Relaxed point defects in Zr3TiO8 (I-42m)

Each is one defect in a periodic cell, named by the atoms that it adds and removes. Nearby atoms may have rearranged, and its site needn't be the most stable one. Unless it was free, the lattice is the bulk crystal's, which may come from another functional.

Al in place of one Zr atom (AlO40Ti5Zr14, charge +3), loosely relaxed in r2SCAN:
60
Lattice="7.5622 2.5207 -5.2308 -2.5207 7.5622 -5.2308 7.5622 2.5207 5.2308" pbc="T T T"
O 5.64 10.126 -9.207
O 4.482 9.378 -8.639
Zr 7.649 10.114 -7.766
Zr 4.983 7.562 -7.585
O 1.48 8.678 -6.897
O 3.487 6.468 -6.752
O 6.48 8.731 -6.77
O 8.951 9.068 -6.296
O 6.017 6.326 -6.095
O 3.927 8.871 -6.133
Ti 10.239 10.114 -5.329
Zr 2.401 7.617 -5.212
Zr 7.484 7.613 -5.22
Ti 4.97 5.111 -5.117
O 9.312 11.345 -4.307
O 8.833 5.872 -4.181
O 6.038 9.068 -4.224
O 6.104 4.155 -4.056
O 3.838 6.256 -4.149
O 11.256 9.12 -4.15
O 3.581 3.682 -3.652
O 1.246 6.365 -3.716
O 8.637 8.587 -3.689
O 6.496 6.708 -3.523
O 3.306 8.641 -3.527
Zr 5.018 2.622 -2.683
Zr 2.493 5.122 -2.602
Zr 7.416 5.147 -2.583
Zr 10.108 7.617 -2.64
Zr 4.918 7.698 -2.649
Zr 7.618 10.001 -2.591
O 11.199 4.056 -1.658
O 1.053 3.989 -1.572
O 6.154 3.859 -1.494
O 3.924 6.224 -1.532
O 8.964 6.286 -1.535
O 6.163 8.979 -1.525
O 8.718 3.742 -1.189
O 1.377 1.353 -1.077
O 3.644 3.693 -1.036
O 6.495 6.263 -1.001
O 11.544 6.47 -0.997
O 8.652 8.769 -1.042
O 3.797 8.852 -0.931
Ti 7.781 7.376 -0.189
Ti 2.448 2.542 -0.101
Ti 7.572 2.607 -0.15
Zr 5.019 5.012 -0.047
Zr 10.21 5.05 -0.041
O 3.244 1.254 0.94
O 6.552 3.688 1.04
O 8.714 6.312 0.983
O 6.368 7.497 1.239
O 9.266 3.961 1.546
O 3.977 4.01 1.558
O 6.127 6.089 1.649
Zr 7.823 4.962 2.547
Zr 5.109 2.708 2.699
O 6.583 3.702 3.674
Al 7.641 2.58 4.68

Al in place of one Zr atom (AlO40Ti5Zr14, atomic moments summing to 0.9 μB), loosely relaxed in r2SCAN:
60
Lattice="7.5622 2.5207 -5.2308 -2.5207 7.5622 -5.2308 7.5622 2.5207 5.2308" pbc="T T T"
Zr 4.989 7.588 -7.857
Zr 7.596 10.108 -7.783
O 6.536 8.575 -6.936
O 1.43 8.616 -6.805
O 6.143 6.105 -6.258
O 3.933 8.991 -6.211
O 8.993 8.984 -6.157
Zr 7.615 7.58 -5.267
Ti 5.2 4.943 -5.16
Zr 2.535 7.525 -5.221
Ti 10.12 10.209 -5.17
O -1.396 6.404 -4.357
O 6.439 3.687 -4.349
O 3.947 6.117 -4.312
O 9.032 6.256 -4.321
O 6.167 8.913 -4.317
O 11.142 8.88 -4.322
O 8.816 11.166 -4.236
O 6.489 6.365 -3.698
O 3.622 3.591 -3.59
O 8.948 3.848 -3.575
O 1.426 6.504 -3.591
O 3.622 8.596 -3.591
O 11.22 11.288 -3.578
O 8.537 8.576 -3.536
Zr 5.094 7.517 -2.67
Zr 10.082 7.567 -2.662
Zr 5.009 2.504 -2.555
Zr 2.518 5.044 -2.61
Zr 7.614 5.021 -2.619
Zr 7.539 10.108 -2.604
O 1.034 3.996 -1.676
O 6.074 4.027 -1.695
O 4.013 6.085 -1.679
O 9.118 6.052 -1.675
O 6.027 9.054 -1.708
O 11.054 9.076 -1.675
O 11.182 3.989 -1.571
O 8.678 3.614 -0.977
O 6.468 6.497 -1.029
O 1.369 1.304 -0.91
O 3.619 3.618 -0.924
O 11.583 6.428 -0.901
O 8.592 8.695 -0.904
O 3.685 8.772 -0.912
Al 5.047 10.08 -0.408
Ti 7.562 2.524 0.03
Zr 4.992 5.032 -0.034
Zr 10.074 5.083 0.011
Ti 2.484 2.402 0.062
Ti 7.405 7.665 0.068
O 6.438 3.696 0.922
O 8.664 6.497 0.917
O 3.79 1.444 0.994
O 6.122 6.247 1.531
O 8.985 4.021 1.643
O 4.069 4.036 1.697
Zr 5.069 2.506 2.631
Zr 7.507 5.092 2.562
O 6.586 3.55 3.527

Al in place of one Zr atom (AlO40Ti5Zr14, charge +2, atomic moments summing to 0.9 μB), loosely relaxed in r2SCAN:
60
Lattice="7.5622 2.5207 -5.2308 -2.5207 7.5622 -5.2308 7.5622 2.5207 5.2308" pbc="T T T"
O 4.141 9.161 -8.797
Zr 5.044 7.587 -7.864
Zr 7.677 9.986 -7.812
O 6.533 8.596 -6.792
O 1.45 8.732 -6.797
O 6.129 6.164 -6.294
O 8.974 8.796 -6.296
O 3.962 9.015 -6.184
Ti 5.173 4.839 -5.342
Zr 7.601 7.414 -5.308
Zr 2.559 7.589 -5.244
Ti 9.858 9.886 -5.102
Ti 5.093 10.037 -5.106
Al 7.827 2.615 -4.711
O 6.432 3.9 -4.362
O 4.112 6.223 -4.414
O 11.326 9.135 -4.375
O 9.051 6.082 -4.269
O -1.02 6.273 -4.243
O 8.933 11.192 -4.146
O 6.202 8.995 -3.954
O 8.78 8.703 -3.783
O 3.767 3.624 -3.691
O 6.637 6.488 -3.693
O 1.596 6.502 -3.64
O 3.589 8.648 -3.634
O 8.743 3.561 -3.459
Zr 5.016 7.358 -2.856
Zr 5.144 2.556 -2.587
Zr 2.521 4.886 -2.637
Zr 7.643 5.023 -2.65
Zr 10.067 7.52 -2.596
Zr 7.673 10.169 -2.649
O 10.992 9.14 -1.753
O 6.083 4.136 -1.693
O 3.954 6.054 -1.73
O 1.101 3.758 -1.584
O 11.217 3.912 -1.557
O 8.967 6.124 -1.579
O 6.322 6.73 -1.087
O 8.435 8.747 -1.102
O 3.631 3.644 -0.994
O 11.355 6.469 -1.03
O 3.498 8.671 -0.991
O 4.8 8.977 -0.988
O 1.351 0.975 -0.859
O 8.699 3.627 -0.842
Ti 2.477 2.384 -0.136
Zr 5.031 5.113 -0.084
Zr 10.069 5.051 0.02
Ti 7.548 7.555 0.039
O 6.451 3.676 0.939
O 3.659 1.464 0.971
O 8.79 6.492 0.979
O 6.186 6.208 1.499
O 4.03 4.164 1.596
O 9.059 4.07 1.742
Zr 4.938 2.569 2.497
Zr 7.412 4.978 2.584
O 6.219 3.711 3.555

Mn in place of one Ti atom (MnO40Ti4Zr15, charge +3), loosely relaxed in r2SCAN:
60
Lattice="7.5622 2.5207 -5.2308 -2.5207 7.5622 -5.2308 7.5622 2.5207 5.2308" pbc="T T T"
O 4.057 9.047 -8.72
Zr 5.12 7.438 -7.946
Zr 7.546 10.023 -7.907
O 6.549 8.522 -6.925
O 3.625 6.548 -6.824
O 1.633 8.647 -6.773
O 6.21 6.113 -6.279
O 8.957 8.965 -6.238
O 4.091 9.113 -6.122
Ti 5.012 5.09 -5.287
Zr 7.627 7.534 -5.317
Ti 10.033 10.054 -5.177
Zr 2.494 7.499 -5.146
O 6.166 3.97 -4.349
O -1.122 6.113 -4.347
O 6.016 9.128 -4.343
O 3.926 6.169 -4.227
O 8.973 6.184 -4.22
O 11.194 8.939 -4.222
O 9.01 11.251 -4.186
O 3.6 3.633 -3.653
O 1.443 6.455 -3.651
O 6.474 6.671 -3.693
O 8.576 8.667 -3.639
O 8.549 3.556 -3.488
O 3.484 8.579 -3.543
Zr 5.056 2.582 -2.679
Zr 7.485 5.164 -2.718
Zr 2.52 5.04 -2.617
Zr 4.978 7.578 -2.558
Zr 10.083 7.562 -2.619
Zr 7.685 10.163 -2.521
O 6.058 4.078 -1.694
O 6.08 9.094 -1.745
O 1.11 3.96 -1.581
O 3.933 6.117 -1.584
O 8.982 6.053 -1.595
O 10.977 3.952 -1.541
O 6.395 6.484 -1.051
O 3.65 3.632 -1.006
O 11.462 6.449 -1.013
O 8.708 8.671 -1.013
O 1.452 1.393 -0.886
O 8.526 3.489 -0.889
O 3.596 8.681 -0.887
Zr 4.978 5.068 -0.086
Ti 7.588 7.513 -0.06
Mn 7.565 2.522 0.001
Ti 2.567 2.548 0.053
Zr 10.111 5.104 0.084
O 6.598 3.482 0.888
O 3.597 1.354 1.045
O 8.679 6.437 1.001
O 6.13 5.934 1.537
O 4.031 3.939 1.592
O 9.125 4.031 1.693
Zr 4.919 2.442 2.71
Zr 7.623 5.025 2.67
O 6.529 3.503 3.482
Zr 7.563 2.52 5.229

Mn in place of one Ti atom (MnO40Ti4Zr15, charge +1, atomic moments summing to 1.9 μB), loosely relaxed in r2SCAN:
60
Lattice="7.5622 2.5207 -5.2308 -2.5207 7.5622 -5.2308 7.5622 2.5207 5.2308" pbc="T T T"
O 4.021 9.037 -8.786
Zr 5.08 7.508 -7.89
Zr 7.551 10.06 -7.87
O 3.585 6.546 -6.858
O 6.566 8.539 -6.93
O 1.552 8.618 -6.828
O 6.179 6.14 -6.232
O 8.967 8.963 -6.208
O 4.014 9.05 -6.143
Ti 5.028 5.054 -5.258
Zr 7.582 7.56 -5.279
Zr 2.521 7.544 -5.185
Mn 5.041 10.082 -5.232
Ti 10.069 10.071 -5.207
O 6.167 3.941 -4.307
O -1.124 6.143 -4.306
O 3.925 6.161 -4.255
O 11.198 8.944 -4.251
O 6.074 9.052 -4.325
O 8.972 6.182 -4.249
O 8.983 11.219 -4.232
O 3.583 3.594 -3.62
O 8.587 3.567 -3.555
O 1.461 6.495 -3.618
O 6.505 6.592 -3.638
O 8.578 8.626 -3.606
O 3.502 8.565 -3.539
Zr 7.524 5.094 -2.665
Zr 5.051 2.544 -2.644
Zr 2.52 5.042 -2.617
Zr 5.015 7.573 -2.596
Zr 10.084 7.561 -2.619
Zr 7.615 10.124 -2.576
O 6.042 4.06 -1.697
O 6.089 9.058 -1.679
O 1.073 3.978 -1.614
O 11.055 3.982 -1.596
O 3.973 6.1 -1.617
O 9.021 6.053 -1.629
O 3.643 3.634 -0.978
O 11.465 6.447 -0.985
O 6.429 6.458 -1.003
O 8.704 8.672 -0.984
O 1.423 1.391 -0.928
O 8.599 3.545 -0.908
O 3.625 8.683 -0.929
Ti 2.532 2.533 0.024
Zr 5.023 5.043 -0.048
Zr 10.087 5.058 0.046
Ti 7.573 7.549 -0.028
O 6.536 3.556 0.907
O 3.624 1.386 0.997
O 8.681 6.445 0.973
O 4.03 3.979 1.624
O 6.101 6.014 1.592
O 9.104 4.047 1.696
Zr 7.584 5.031 2.639
Zr 4.988 2.482 2.658
O 6.519 3.541 3.548
Zr 7.561 2.522 5.229

Mn in place of one Ti atom (MnO40Ti4Zr15, charge -1, atomic moments summing to 3.8 μB), loosely relaxed in r2SCAN:
60
Lattice="7.5622 2.5207 -5.2308 -2.5207 7.5622 -5.2308 7.5622 2.5207 5.2308" pbc="T T T"
O 3.962 9.018 -8.918
Zr 4.97 7.614 -7.827
Zr 7.531 10.022 -7.807
O 6.559 8.497 -6.909
O 1.411 8.635 -6.875
O 3.86 8.917 -6.317
O 6.189 6.085 -6.178
O 8.96 8.944 -6.175
Zr 2.544 7.601 -5.292
Ti 10.098 10.085 -5.257
Ti 5.015 5.02 -5.223
Zr 7.58 7.523 -5.215
Mn 4.986 10.04 -4.999
O 6.176 3.902 -4.303
O -1.092 6.227 -4.29
O 3.954 6.236 -4.28
O 6.3 8.904 -4.286
O 11.205 8.982 -4.276
O 8.948 11.171 -4.277
O 8.99 6.125 -4.242
O 3.744 8.807 -3.729
O 3.594 3.594 -3.606
O 6.536 6.467 -3.575
O 1.519 6.566 -3.56
O 8.655 8.569 -3.568
O 8.597 3.535 -3.534
Zr 5.065 7.553 -2.668
Zr 5.061 2.501 -2.619
Zr 2.52 5.028 -2.617
Zr 7.557 4.987 -2.576
Zr 10.073 7.509 -2.59
Zr 7.558 10.04 -2.645
O 6.003 4.046 -1.695
O 11.095 3.981 -1.652
O 3.974 6.135 -1.663
O 6.077 9.027 -1.662
O 1.075 3.965 -1.633
O 9.025 6.049 -1.609
O 11.141 8.97 -1.632
O 3.606 8.691 -1.051
O 3.624 3.683 -0.959
O 11.487 6.396 -0.964
O 6.434 6.466 -0.97
O 8.684 8.684 -0.951
O 1.387 1.375 -0.902
O 8.646 3.576 -0.841
Ti 2.536 2.516 -0.017
Zr 10.031 4.977 0.022
Zr 5.045 5.078 0.002
Ti 7.547 7.569 0.016
O 6.442 3.845 0.922
O 3.711 1.444 0.956
O 8.685 6.463 0.973
O 6.089 6.202 1.636
O 4.002 4.017 1.653
O 9.067 4.034 1.727
Zr 5.008 2.517 2.611
Zr 7.499 5.072 2.591
O 6.525 3.541 3.539
Zr 7.559 2.532 5.199

Mn in place of one Ti atom (MnO40Ti4Zr15, charge -3, atomic moments summing to 3.8 μB), relaxed in r2SCAN:
60
Lattice="7.5622 2.5207 -5.2308 -2.5207 7.5622 -5.2308 7.5622 2.5207 5.2308" pbc="T T T"
O 3.982 9.032 -8.845
Zr 5 7.598 -7.815
Zr 7.552 10.096 -7.826
O 1.385 8.637 -6.904
O 6.519 8.596 -6.872
O 3.81 8.874 -6.286
O 6.183 6.158 -6.166
O 8.939 8.927 -6.188
Zr 2.517 7.595 -5.273
Ti 10.1 10.079 -5.267
Ti 5.035 5.021 -5.198
Zr 7.53 7.556 -5.191
O 6.181 3.873 -4.259
O -1.135 6.215 -4.256
O 3.892 6.19 -4.275
O 8.92 6.159 -4.263
O 11.25 8.972 -4.267
O 8.965 11.22 -4.299
O 6.249 8.848 -4.178
O 3.602 3.599 -3.59
O 8.627 3.579 -3.621
O 6.486 6.426 -3.56
O 1.442 6.488 -3.588
O 11.489 6.498 -3.601
O 3.556 8.607 -3.593
O 8.681 8.635 -3.602
Zr 7.524 10.044 -2.654
Zr 5.047 2.506 -2.595
Zr 2.52 5.041 -2.617
Zr 7.604 5.003 -2.581
Zr 5.054 7.569 -2.639
Zr 10.082 7.564 -2.618
O 11.223 3.959 -1.673
O 1.079 3.958 -1.645
O 6.086 4.005 -1.642
O 3.967 6.118 -1.647
O 9.018 6.156 -1.634
O 6.097 9.02 -1.618
O 11.155 8.965 -1.633
O 8.796 3.725 -1.058
O 1.352 1.379 -0.979
O 3.675 3.667 -0.958
O 11.49 6.394 -0.969
O 3.694 8.694 -0.975
O 8.68 8.722 -0.97
O 6.428 6.44 -0.934
Ti 2.499 2.526 -0.038
Mn 7.563 2.521 -0.001
Zr 5.076 5.047 0.038
Zr 10.089 5.005 -0.041
Ti 7.566 7.58 0.036
Zr 5.041 10.082 -0.003
O 3.645 1.386 0.93
O 8.717 6.414 0.953
O 6.353 3.752 1.052
O 9.047 3.997 1.636
O 6.126 6.182 1.667
Zr 5.076 2.563 2.576
Zr 7.549 5.032 2.591
O 6.509 3.58 3.611

Mn in place of one Ti atom (MnO40Ti4Zr15, charge -2, atomic moments summing to 4.7 μB), loosely relaxed in r2SCAN:
60
Lattice="7.5622 2.5207 -5.2308 -2.5207 7.5622 -5.2308 7.5622 2.5207 5.2308" pbc="T T T"
O 3.996 9.041 -8.851
Zr 4.997 7.607 -7.804
Zr 7.547 10.097 -7.822
O 1.389 8.613 -6.917
O 6.529 8.586 -6.863
O 3.804 8.878 -6.291
O 6.162 6.139 -6.152
O 8.957 8.946 -6.181
Zr 2.515 7.589 -5.275
Ti 10.104 10.076 -5.264
Ti 5.035 5.016 -5.199
Zr 7.535 7.558 -5.186
Mn 5.039 10.079 -5.232
O 6.169 3.89 -4.255
O -1.111 6.207 -4.25
O 3.92 6.172 -4.278
O 8.954 6.152 -4.27
O 11.231 8.986 -4.269
O 8.988 11.21 -4.317
O 6.247 8.852 -4.174
O 3.593 3.588 -3.586
O 8.625 3.576 -3.632
O 1.464 6.515 -3.575
O 11.51 6.518 -3.593
O 3.553 8.6 -3.603
O 8.67 8.624 -3.599
O 6.514 6.436 -3.549
Zr 7.505 10.036 -2.662
Zr 5.046 2.496 -2.594
Zr 2.516 5.039 -2.619
Zr 7.6 4.985 -2.572
Zr 5.053 7.566 -2.648
Zr 10.078 7.56 -2.616
O 11.21 3.983 -1.687
O 3.98 6.104 -1.65
O 1.063 3.968 -1.649
O 6.07 4.01 -1.635
O 9.028 6.137 -1.638
O 6.088 9.019 -1.606
O 11.138 8.977 -1.633
O 8.795 3.717 -1.061
O 1.364 1.389 -0.986
O 3.65 3.646 -0.954
O 11.499 6.419 -0.965
O 3.675 8.679 -0.981
O 8.665 8.695 -0.96
O 6.445 6.451 -0.923
Ti 2.494 2.522 -0.042
Zr 5.071 5.044 0.043
Zr 10.088 5.01 -0.047
Ti 7.559 7.578 0.033
Zr 5.04 10.079 -0.001
O 3.631 1.413 0.911
O 8.703 6.445 0.948
O 6.366 3.76 1.057
O 9.059 4.014 1.631
O 6.113 6.183 1.673
Zr 5.089 2.557 2.566
Zr 7.54 5.029 2.587
O 6.512 3.573 3.621

Mn in place of one Ti atom (MnO40Ti4Zr15, charge +2, atomic moments summing to 1 μB), loosely relaxed in r2SCAN:
60
Lattice="7.5622 2.5207 -5.2308 -2.5207 7.5622 -5.2308 7.5622 2.5207 5.2308" pbc="T T T"
O 4.046 9.044 -8.77
Zr 5.107 7.473 -7.937
Zr 7.544 10.049 -7.903
O 6.556 8.536 -6.942
O 3.617 6.549 -6.844
O 1.606 8.636 -6.806
O 6.203 6.131 -6.258
O 8.963 8.969 -6.23
O 4.046 9.08 -6.113
Ti 5.02 5.079 -5.281
Zr 7.603 7.558 -5.308
Zr 2.52 7.531 -5.165
Mn 5.05 10.085 -5.244
Ti 10.052 10.06 -5.191
O 6.052 9.086 -4.364
O 6.164 3.962 -4.334
O -1.115 6.123 -4.332
O 3.934 6.173 -4.242
O 8.976 6.192 -4.24
O 11.201 8.938 -4.24
O 9.001 11.243 -4.213
O 6.494 6.646 -3.669
O 3.594 3.617 -3.644
O 1.456 6.479 -3.64
O 8.583 8.657 -3.629
O 8.569 3.566 -3.541
O 3.498 8.579 -3.534
Zr 5.065 2.566 -2.678
Zr 7.51 5.137 -2.707
Zr 2.524 5.045 -2.624
Zr 5.001 7.584 -2.569
Zr 10.089 7.565 -2.624
Zr 7.657 10.144 -2.54
O 6.062 4.069 -1.711
O 6.09 9.08 -1.706
O 1.097 3.973 -1.601
O 11.012 3.97 -1.573
O 3.957 6.109 -1.602
O 8.998 6.058 -1.614
O 3.656 3.631 -0.999
O 6.412 6.472 -1.031
O 11.462 6.452 -1.005
O 8.717 8.678 -1.002
O 1.449 1.4 -0.916
O 8.582 3.519 -0.887
O 3.61 8.678 -0.912
Zr 5.014 5.05 -0.077
Ti 7.589 7.532 -0.055
Ti 2.556 2.546 0.037
Zr 10.097 5.08 0.063
O 6.576 3.529 0.864
O 3.615 1.37 1.016
O 8.68 6.441 0.985
O 4.037 3.955 1.601
O 6.119 5.964 1.562
O 9.119 4.037 1.697
Zr 4.955 2.464 2.693
Zr 7.607 5.023 2.66
O 6.528 3.521 3.52
Zr 7.566 2.523 5.222

Mn in place of one Ti atom (MnO96Ti11Zr36, atomic moments summing to 2.9 μB), relaxed in r2SCAN:
144
Lattice="7.5622 7.5622 5.2308 7.5622 -7.5622 -5.2308 -5.0415 5.0415 -10.4616" pbc="T T T"
O 3.533 -1.454 -14.059
Zr 2.432 -0.016 -13.099
O 4.19 -4.123 -12.184
O 3.883 1.007 -12.11
O 3.637 3.576 -11.458
O 3.48 -1.503 -11.36
O 6.295 1.323 -11.425
O 1.263 1.465 -11.412
Ti 7.502 2.473 -10.601
Zr 4.896 -0.102 -10.471
Ti 2.492 2.487 -10.471
Zr 5.041 4.971 -10.486
Mn 2.53 -2.514 -10.106
O 3.816 -3.732 -9.573
O 6.238 -1.49 -9.525
O 3.48 1.234 -9.519
O 8.519 1.375 -9.51
O 6.434 3.537 -9.511
O -3.639 3.657 -9.546
O 1.396 3.655 -9.528
O 3.63 6.372 -9.54
O 3.699 -1.31 -8.87
O 3.974 3.892 -8.873
O 6.239 -3.989 -8.819
O 5.926 0.923 -8.76
O 0.938 1.063 -8.787
O -1.026 4.037 -8.819
O 9.073 4.051 -8.814
O 6.026 5.991 -8.805
O 1.026 6.083 -8.814
Zr 5.083 -2.563 -7.873
Zr -2.567 5.03 -7.897
Zr 2.536 5.02 -7.918
Zr 7.597 5.081 -7.871
Zr 5.003 7.501 -7.864
Zr 2.467 0.06 -7.849
Zr 7.565 0.104 -7.821
Zr 0.004 2.597 -7.818
Zr 5.144 2.56 -7.819
Zr 10.131 2.62 -7.825
Zr -0.082 7.51 -7.839
O 8.412 6.669 -6.957
O 6.519 -6.478 -6.871
O 6.485 -1.403 -6.885
O 3.685 1.43 -6.876
O 8.682 1.548 -6.874
O 1.597 3.521 -6.907
O 6.648 3.588 -6.884
O -1.61 6.504 -6.903
O 3.422 6.57 -6.936
O 1.308 8.681 -6.854
O -1.349 1.391 -6.839
O 6.337 8.707 -6.842
O 6.185 -3.857 -6.203
O 3.922 -1.156 -6.242
O 8.949 -1.047 -6.223
O 1.263 1.089 -6.176
O 6.286 1.195 -6.182
O -0.973 3.865 -6.168
O 4.044 3.931 -6.226
O 0.979 6.185 -6.186
O 6.01 6.223 -6.184
O 3.76 8.986 -6.2
O 9.134 4.021 -6.126
Ti 5.091 0.011 -5.366
Ti 5.032 -5.013 -5.316
Zr 7.57 -2.462 -5.258
Ti 0.043 -0.024 -5.302
Zr 2.635 2.517 -5.25
Ti 4.996 10.074 -5.33
Ti 10.125 -0.004 -5.232
Zr -2.406 2.486 -5.219
Zr 7.716 2.623 -5.23
Zr 2.396 7.568 -5.242
Zr 7.449 7.601 -5.226
Ti 0 5.032 -5.113
Ti 5.034 5.059 -5.128
O 8.778 6.243 -4.362
O 6.136 -6.124 -4.306
O 8.957 -3.877 -4.283
O 1.143 -1.132 -4.298
O 11.229 -1.134 -4.277
O 6.201 -1.021 -4.303
O -0.977 1.104 -4.254
O 4.074 1.134 -4.294
O 9.106 1.241 -4.285
O 1.257 3.911 -4.285
O 6.335 3.997 -4.284
O 3.779 6.179 -4.308
O 6.024 8.991 -4.248
O 3.732 3.643 -3.65
O 6.527 -3.495 -3.589
O 3.566 -1.515 -3.626
O 8.653 -1.415 -3.635
O 1.633 1.51 -3.574
O 11.681 1.45 -3.557
O 8.89 3.799 -3.634
O 1.318 6.453 -3.624
O 6.367 6.515 -3.604
O 3.425 8.594 -3.567
O 6.7 1.603 -3.543
Zr 2.538 5.051 -2.674
Zr 7.522 5.1 -2.658
Zr 10.032 -2.581 -2.624
Zr 5.016 -2.539 -2.601
Zr 12.641 -0.056 -2.588
Zr 2.565 -0.043 -2.63
Zr 7.552 -0.006 -2.626
Zr 0.106 2.482 -2.615
Zr 5.103 2.493 -2.624
Zr 10.151 2.453 -2.629
Zr 4.97 7.644 -2.606
O 1.054 -1.045 -1.679
O 6.064 -1.025 -1.678
O 9.09 0.971 -1.679
O 4.019 1.056 -1.665
O 1.073 4.031 -1.654
O 3.992 6.088 -1.666
O 9.026 6.081 -1.666
O 11.173 -1.155 -1.631
O 11.208 3.908 -1.624
O 6.122 3.977 -1.648
O 3.628 -1.352 -0.978
O 13.731 -1.361 -0.963
O 11.484 1.327 -0.955
O 1.398 1.425 -0.96
O 6.464 1.391 -0.953
O 3.657 3.642 -1.001
O 8.727 3.582 -1.005
O 6.464 6.385 -0.977
O 3.746 8.642 -0.937
Zr -0.004 0.02 -0.027
Zr 5.041 0.017 -0.014
Ti 7.581 2.536 0
Ti 2.526 2.566 -0.01
Zr 5.053 5.031 -0.018
Zr 10.093 5.018 -0.043
O 3.63 1.409 0.936
O 6.443 3.636 0.962
O 11.481 3.578 0.975
O 9.01 3.949 1.599
O 3.966 3.97 1.621
O 6.095 6.062 1.63
Zr 7.555 5.002 2.602
